Relaxed structures: P6/mmm TaB2(10-11) on C2/m BaBiO3(10-1)

4 cells of TaB2(10-11) on 1 of BaBiO3(10-1), with [1-210] along [010]; the film is strained by +1.8% and −0.5% in the plane and +0.1% along its normal. The learned potential PET-MAD placed the film on the substrate, for up to three pairs of terminations. DFT then relaxed up to 6 Å on each side of the interface, with the rest of the substrate held and the rest of the film rigid, and the same atoms of each slab alone.

The interface (48 B, 16 Ba, 16 Bi, 48 O and 24 Ta atoms), relaxed in r2SCAN+rVV10:
152
Lattice="6.1331 0 0 0 8.6556 0 0 0 50.4" pbc="T T F"
O 1.368 4.57 6.736
O 4.737 4.576 6.729
Bi 3.058 0.148 7.833
Ba 6.117 2.633 7.822
Bi 3.056 4.475 7.812
O 3.075 2.362 7.916
Ba 6.12 6.391 7.882
O 3.054 6.538 8.324
O 1.523 0.304 9.212
O 4.564 0.287 9.248
O 1.545 4.189 9.541
O 4.594 4.196 9.541
O 0.002 6.518 10.552
Ba 3.062 2.281 10.819
Bi 6.129 0.086 10.913
Bi 0 4.454 10.982
Ba 3.065 6.551 10.963
O 6.13 2.384 11.321
O 1.487 4.775 12.429
O 4.646 4.775 12.429
O 1.579 8.407 12.564
O 4.554 8.407 12.564
O 3.067 2.17 13.593
Bi 3.067 0.09 14.045
Bi 3.067 4.418 14.045
Ba 0 6.59 14.004
Ba 0 2.246 14.086
O 3.067 6.667 14.497
O 1.579 0.429 15.526
O 4.554 0.429 15.526
O 1.487 4.061 15.662
O 4.646 4.061 15.662
O 0 6.479 16.691
Bi 0 0.072 17.143
Ba 3.067 2.245 17.102
Bi 0 4.4 17.143
Ba 3.067 6.555 17.184
O 0 2.321 17.595
O 1.487 4.739 18.624
O 4.646 4.739 18.624
O 1.579 8.371 18.76
O 4.554 8.371 18.76
O 3.067 2.133 19.789
Bi 3.067 0.054 20.241
Bi 3.067 4.382 20.241
Ba 0 6.554 20.2
Ba 0 2.209 20.282
O 3.067 6.63 20.693
O 1.579 0.393 21.722
O 4.554 0.393 21.722
O 1.487 4.025 21.858
O 4.646 4.025 21.858
O 0 6.443 22.886
Bi 0 0.036 23.339
Ba 3.067 2.209 23.298
Bi 0 4.364 23.339
Ba 3.067 6.519 23.379
O 0 2.285 23.791
O 1.487 4.702 24.82
O 4.646 4.702 24.82
O 1.579 8.335 24.955
O 4.554 8.335 24.955
O 2.726 2.205 25.932
Ba 0.064 6.554 26.295
Bi 3.037 0.012 26.444
Ba 0.022 2.216 26.385
Bi 3.026 4.317 26.367
O 2.731 6.516 26.917
O 0.883 0.443 28.105
O 1.281 3.892 28.149
O 4.388 3.843 28.656
O 5.993 6.347 28.987
O 4.121 8.595 29.195
Ba 3.037 6.233 29.396
Ba 2.748 2.008 29.504
Bi 6.087 4.348 29.72
Bi 6.048 8.332 29.795
O 0.049 2.19 31.709
O 1.57 6.564 31.745
O 4.608 6.564 31.746
B 0.029 1.064 32.631
B 1.561 5.371 32.596
B 4.63 5.369 32.591
B 3.091 1.158 32.692
Ta 1.559 3.026 33.119
Ta 4.633 3.024 33.108
Ta 0.024 7.403 33.119
Ta 3.095 7.386 33.124
B 1.574 0.56 33.29
B 4.612 0.565 33.28
B 3.096 4.822 33.272
B 0.03 4.882 33.302
B 0.028 3.807 34.743
B 3.096 3.823 34.775
B 1.558 8.153 34.791
B 4.628 8.155 34.789
Ta 0.026 1.32 35.114
Ta 3.093 1.346 35.109
Ta 1.566 5.677 35.092
Ta 4.626 5.679 35.089
B 1.562 3.218 35.428
B 4.628 3.217 35.424
B 0.027 7.549 35.449
B 3.094 7.546 35.439
B 1.558 2.069 36.825
B 4.631 2.07 36.825
B 0.028 6.387 36.815
B 3.095 6.392 36.825
Ta 0.028 3.947 37.167
Ta 3.095 3.955 37.185
Ta 1.561 8.283 37.191
Ta 4.627 8.284 37.191
B 0.028 1.498 37.515
B 3.094 1.498 37.515
B 1.561 5.826 37.515
B 4.628 5.826 37.515
B 0.028 0.362 38.902
B 3.094 0.362 38.902
B 1.561 4.689 38.902
B 4.628 4.689 38.902
Ta 1.561 2.25 39.248
Ta 4.628 2.25 39.248
Ta 0.028 6.577 39.248
Ta 3.095 6.577 39.248
B 0.028 4.127 39.591
B 3.095 4.127 39.591
B 1.561 8.455 39.591
B 4.628 8.455 39.591
B 0.028 2.965 40.977
B 3.094 2.965 40.977
B 1.561 7.293 40.977
B 4.628 7.293 40.977
Ta 0.029 0.521 41.304
Ta 3.096 0.521 41.304
Ta 1.563 4.849 41.304
Ta 4.629 4.849 41.304
B 1.562 2.369 41.66
B 4.628 2.369 41.66
B 0.029 6.696 41.66
B 3.095 6.696 41.66
B 1.562 1.25 43.348
B 4.629 1.25 43.348
Ta 0.029 3.121 43.294
Ta 3.095 3.121 43.294
B 0.029 5.578 43.348
B 3.095 5.578 43.348
Ta 1.562 7.449 43.294
Ta 4.629 7.449 43.294
B 0.029 0.596 43.694
B 3.095 0.596 43.694
B 1.562 4.924 43.694
B 4.629 4.924 43.694

The slab of C2/m BaBiO3(10-1) alone (16 Ba, 16 Bi and 48 O atoms), relaxed in r2SCAN+rVV10:
80
Lattice="6.1331 0 0 0 8.6556 0 0 0 38.4" pbc="T T F"
O 1.368 4.57 7.226
O 4.737 4.576 7.22
Bi 3.058 0.148 8.324
Ba 6.117 2.633 8.313
Bi 3.056 4.475 8.303
O 3.075 2.362 8.407
Ba 6.12 6.391 8.372
O 3.054 6.538 8.815
O 1.523 0.304 9.703
O 4.564 0.287 9.739
O 1.545 4.189 10.031
O 4.594 4.196 10.032
O 0.002 6.518 11.043
Ba 3.062 2.281 11.309
Bi 6.129 0.086 11.404
Bi 0 4.454 11.473
Ba 3.065 6.551 11.454
O 6.13 2.384 11.812
O 1.487 4.775 12.919
O 4.646 4.775 12.919
O 1.579 8.407 13.055
O 4.554 8.407 13.055
O 3.067 2.17 14.084
Bi 3.067 0.09 14.536
Bi 3.067 4.418 14.536
Ba 0 6.59 14.495
Ba 0 2.246 14.577
O 3.067 6.667 14.988
O 1.579 0.429 16.017
O 4.554 0.429 16.017
O 1.487 4.061 16.153
O 4.646 4.061 16.153
O 0 6.479 17.182
Bi 0 0.072 17.634
Ba 3.067 2.245 17.593
Bi 0 4.4 17.634
Ba 3.067 6.555 17.675
O 0 2.321 18.086
O 1.487 4.739 19.115
O 4.646 4.739 19.115
O 1.579 8.371 19.25
O 4.554 8.371 19.25
O 3.067 2.133 20.279
Bi 3.067 0.054 20.732
Bi 3.067 4.382 20.732
Ba 0 6.554 20.691
Ba 0 2.209 20.772
O 3.067 6.63 21.184
O 1.579 0.393 22.213
O 4.554 0.393 22.213
O 1.487 4.025 22.348
O 4.646 4.025 22.348
O 0 6.443 23.377
Bi 0 0.036 23.829
Ba 3.067 2.209 23.789
Bi 0 4.364 23.829
Ba 3.067 6.519 23.87
O 0 2.285 24.282
O 1.487 4.702 25.311
O 4.646 4.702 25.311
O 1.579 8.335 25.446
O 4.554 8.335 25.446
O 3.123 2.06 26.582
Ba 0.021 6.564 26.92
Bi 3.083 8.635 26.898
Ba 0.031 2.069 26.997
Bi 3.182 4.369 26.968
O 3.065 6.552 27.291
O 5.117 4.274 28.187
O 4.64 0.142 28.333
O 1.575 0.218 28.349
O 1.955 4.24 29.265
O 0.125 6.593 29.587
O 6.064 2.107 29.812
Bi 0.031 4.332 30.003
Ba 3.026 6.755 29.998
Bi 0.006 0.002 30.083
Ba 3.093 1.842 30.071
O 1.687 8.641 31.167
O 4.492 8.55 31.194

The strained slab of P6/mmm TaB2(10-11) alone (48 B and 24 Ta atoms), relaxed in r2SCAN+rVV10:
72
Lattice="6.1331 0 0 0 8.6556 0 0 0 24" pbc="T T F"
B 0.024 1.292 6.505
B 3.089 1.292 6.505
B 1.556 5.62 6.505
B 4.623 5.62 6.505
B 1.556 0.643 6.807
B 4.623 0.642 6.796
B 0.023 4.971 6.803
B 3.09 4.97 6.796
Ta 1.557 3.12 6.919
Ta 4.623 3.119 6.918
Ta 0.023 7.447 6.919
Ta 3.09 7.447 6.919
B 0.023 3.857 8.549
B 3.09 3.857 8.549
B 1.557 8.184 8.549
B 4.623 8.185 8.549
Ta 0.024 1.376 8.91
Ta 3.09 1.376 8.91
Ta 1.556 5.704 8.91
Ta 4.623 5.704 8.91
B 1.557 3.251 9.22
B 4.623 3.251 9.22
B 0.023 7.579 9.22
B 3.09 7.578 9.22
B 1.557 2.076 10.61
B 4.623 2.075 10.61
B 0.023 6.404 10.61
B 3.09 6.403 10.61
Ta 0.023 3.945 10.971
Ta 3.09 3.945 10.971
Ta 1.557 8.273 10.971
Ta 4.623 8.273 10.971
B 0.023 1.504 11.308
B 3.09 1.504 11.308
B 1.557 5.832 11.308
B 4.623 5.832 11.308
B 0.023 0.367 12.694
B 3.09 0.367 12.694
B 1.557 4.695 12.694
B 4.623 4.695 12.694
Ta 1.557 2.255 13.04
Ta 4.623 2.255 13.04
Ta 0.024 6.583 13.04
Ta 3.09 6.583 13.04
B 0.023 4.132 13.384
B 3.09 4.132 13.384
B 1.557 8.46 13.384
B 4.623 8.46 13.384
B 0.023 2.97 14.77
B 3.09 2.97 14.77
B 1.556 7.298 14.77
B 4.623 7.298 14.77
Ta 0.025 0.527 15.097
Ta 3.091 0.527 15.097
Ta 1.558 4.855 15.097
Ta 4.625 4.855 15.097
B 1.557 2.374 15.453
B 4.624 2.374 15.453
B 0.024 6.702 15.453
B 3.09 6.702 15.453
B 1.558 1.256 17.14
B 4.624 1.256 17.14
Ta 0.024 3.127 17.087
Ta 3.091 3.127 17.087
B 0.024 5.583 17.14
B 3.091 5.583 17.14
Ta 1.558 7.454 17.087
Ta 4.624 7.454 17.087
B 0.024 0.602 17.486
B 3.091 0.602 17.486
B 1.558 4.93 17.486
B 4.624 4.93 17.486

The interface (48 B, 16 Ba, 16 Bi, 48 O and 24 Ta atoms), relaxed in r2SCAN+rVV10:
152
Lattice="6.1331 0 0 0 8.6556 0 0 0 50.4" pbc="T T F"
O 1.49 0.097 6.81
O 5.371 4.506 6.83
Bi 3.507 4.467 7.647
O 3.311 2.231 7.77
Ba 0.278 2.336 7.766
Ba 0.275 6.613 7.861
Bi 3.131 0.16 7.987
O 3.291 6.722 8.079
O 5.064 0.221 8.818
O 1.375 4.226 9.416
O 4.391 4.359 9.606
O 2.088 0.281 9.766
O 0.04 6.57 10.563
Bi 0.064 0.116 10.943
Ba 3.066 2.462 10.909
Bi 6.121 4.487 10.915
Ba 3.079 6.559 10.93
O 6.054 2.412 11.289
O 1.487 4.775 12.412
O 4.646 4.775 12.412
O 1.579 8.407 12.548
O 4.554 8.407 12.548
O 3.067 2.17 13.577
Bi 3.067 0.09 14.029
Bi 3.067 4.418 14.029
Ba 0 6.59 13.988
Ba 0 2.246 14.07
O 3.067 6.667 14.481
O 1.579 0.429 15.51
O 4.554 0.429 15.51
O 1.487 4.061 15.646
O 4.646 4.061 15.646
O 0 6.479 16.675
Bi 0 0.072 17.127
Ba 3.067 2.245 17.086
Bi 0 4.4 17.127
Ba 3.067 6.555 17.168
O 0 2.321 17.579
O 1.487 4.739 18.608
O 4.646 4.739 18.608
O 1.579 8.371 18.743
O 4.554 8.371 18.743
O 3.067 2.133 19.772
Bi 3.067 0.054 20.224
Bi 3.067 4.382 20.224
Ba 0 6.554 20.184
Ba 0 2.209 20.265
O 3.067 6.63 20.677
O 1.579 0.393 21.706
O 4.554 0.393 21.706
O 1.487 4.025 21.841
O 4.646 4.025 21.841
O 0 6.443 22.87
Bi 0 0.036 23.322
Ba 3.067 2.209 23.282
Bi 0 4.364 23.322
Ba 3.067 6.519 23.363
O 0 2.285 23.774
O 1.487 4.702 24.803
O 4.646 4.702 24.803
O 1.579 8.335 24.939
O 4.554 8.335 24.939
O 2.749 2.191 25.896
Ba 0.059 6.518 26.308
Bi 3.058 0.045 26.413
Ba 0.079 2.088 26.436
Bi 3.02 4.333 26.379
O 2.731 6.482 26.809
O 1.244 3.93 28.016
O 1.413 0.492 28.356
O 4.621 0.366 28.478
O 4.399 4.282 28.685
O 0.038 6.57 29.062
Ba 3.151 6.64 29.254
Ba 3.049 2.189 29.485
Bi 0.059 4.512 29.673
Bi 0.016 8.608 29.795
O 5.309 2.313 30.895
O 3.714 8.186 31.365
O 2.154 5.914 31.741
B 3.665 0.448 32.45
B 2.18 4.732 32.575
B 0.695 0.515 32.743
Ta 5.278 2.351 32.729
B 5.266 4.929 32.705
Ta 3.728 6.76 33.041
Ta 0.682 6.728 33.143
Ta 2.192 2.371 33.16
B 0.629 4.226 33.236
B 3.758 4.246 33.207
B 5.312 8.61 33.33
B 2.173 0.003 33.38
B 0.641 3.144 34.718
B 3.758 3.134 34.697
B 2.207 7.456 34.743
B 5.269 7.504 34.785
Ta 0.655 0.672 35.132
Ta 3.754 0.689 35.111
Ta 2.207 4.996 35.068
Ta 5.266 5.056 35.126
B 2.197 2.579 35.434
B 5.263 2.572 35.414
B 0.674 6.884 35.445
B 3.732 6.899 35.417
B 2.208 1.424 36.815
B 5.265 1.422 36.826
B 0.681 5.731 36.817
B 3.723 5.733 36.821
Ta 0.669 3.301 37.179
Ta 3.726 3.294 37.176
Ta 2.199 7.639 37.16
Ta 5.266 7.595 37.183
B 0.667 0.838 37.51
B 3.734 0.838 37.51
B 2.2 5.165 37.51
B 5.267 5.165 37.51
B 2.2 4.029 38.897
B 5.267 4.029 38.897
B 0.667 8.357 38.897
B 3.734 8.357 38.897
Ta 2.201 1.589 39.243
Ta 5.267 1.589 39.243
Ta 0.667 5.917 39.243
Ta 3.734 5.917 39.243
B 0.667 3.466 39.587
B 3.734 3.466 39.587
B 2.2 7.794 39.587
B 5.267 7.794 39.587
B 0.667 2.304 40.972
B 3.734 2.304 40.972
B 2.2 6.632 40.972
B 5.267 6.632 40.972
Ta 2.202 4.189 41.299
Ta 5.268 4.189 41.299
Ta 0.669 8.516 41.299
Ta 3.735 8.516 41.299
B 2.201 1.708 41.656
B 5.268 1.708 41.656
B 0.668 6.036 41.656
B 3.734 6.036 41.656
B 2.201 0.589 43.343
B 5.268 0.589 43.343
Ta 0.668 2.46 43.289
Ta 3.735 2.46 43.289
B 0.668 4.917 43.343
B 3.735 4.917 43.343
Ta 2.201 6.788 43.289
Ta 5.268 6.788 43.289
B 2.201 4.263 43.689
B 5.268 4.263 43.689
B 0.668 8.591 43.689
B 3.735 8.591 43.689

The slab of C2/m BaBiO3(10-1) alone (16 Ba, 16 Bi and 48 O atoms), relaxed in r2SCAN+rVV10:
80
Lattice="6.1331 0 0 0 8.6556 0 0 0 38.4" pbc="T T F"
O 1.49 0.097 7.326
O 5.371 4.506 7.347
Bi 3.507 4.467 8.164
O 3.311 2.231 8.287
Ba 0.278 2.336 8.283
Ba 0.275 6.613 8.378
Bi 3.131 0.16 8.504
O 3.291 6.722 8.595
O 5.064 0.221 9.335
O 1.375 4.226 9.932
O 4.391 4.359 10.123
O 2.088 0.281 10.283
O 0.04 6.57 11.08
Ba 3.066 2.462 11.425
Bi 6.121 4.487 11.432
Ba 3.079 6.559 11.447
Bi 0.064 0.116 11.46
O 6.054 2.412 11.806
O 1.487 4.775 12.929
O 4.646 4.775 12.929
O 1.579 8.407 13.065
O 4.554 8.407 13.065
O 3.067 2.17 14.094
Bi 3.067 0.09 14.546
Bi 3.067 4.418 14.546
Ba 0 6.59 14.505
Ba 0 2.246 14.586
O 3.067 6.667 14.998
O 1.579 0.429 16.027
O 4.554 0.429 16.027
O 1.487 4.061 16.162
O 4.646 4.061 16.162
O 0 6.479 17.191
Bi 0 0.072 17.643
Ba 3.067 2.245 17.603
Bi 0 4.4 17.643
Ba 3.067 6.555 17.684
O 0 2.321 18.096
O 1.487 4.739 19.125
O 4.646 4.739 19.125
O 1.579 8.371 19.26
O 4.554 8.371 19.26
O 3.067 2.133 20.289
Bi 3.067 0.054 20.741
Bi 3.067 4.382 20.741
Ba 0 6.554 20.701
Ba 0 2.209 20.782
O 3.067 6.63 21.193
O 1.579 0.393 22.222
O 4.554 0.393 22.222
O 1.487 4.025 22.358
O 4.646 4.025 22.358
O 0 6.443 23.387
Bi 0 0.036 23.839
Ba 3.067 2.209 23.798
Bi 0 4.364 23.839
Ba 3.067 6.519 23.88
O 0 2.285 24.291
O 1.487 4.702 25.32
O 4.646 4.702 25.32
O 1.579 8.335 25.456
O 4.554 8.335 25.456
O 3.138 2.047 26.578
Bi 2.987 4.347 26.919
Ba 6.111 6.557 26.941
Bi 3.074 8.624 26.948
Ba 6.126 1.992 26.966
O 3.022 6.534 27.292
O 1.005 4.178 28.115
O 4.798 0.09 28.272
O 1.676 0.213 28.443
O 4.124 4.257 29.099
O 5.928 6.4 29.736
Bi 6.059 4.302 29.88
O 5.898 2.218 30.001
Ba 2.77 6.509 29.987
Ba 2.771 2.128 30.063
Bi 5.686 8.646 30.225
O 3.814 8.618 31.025
O 1.544 4.358 31.072
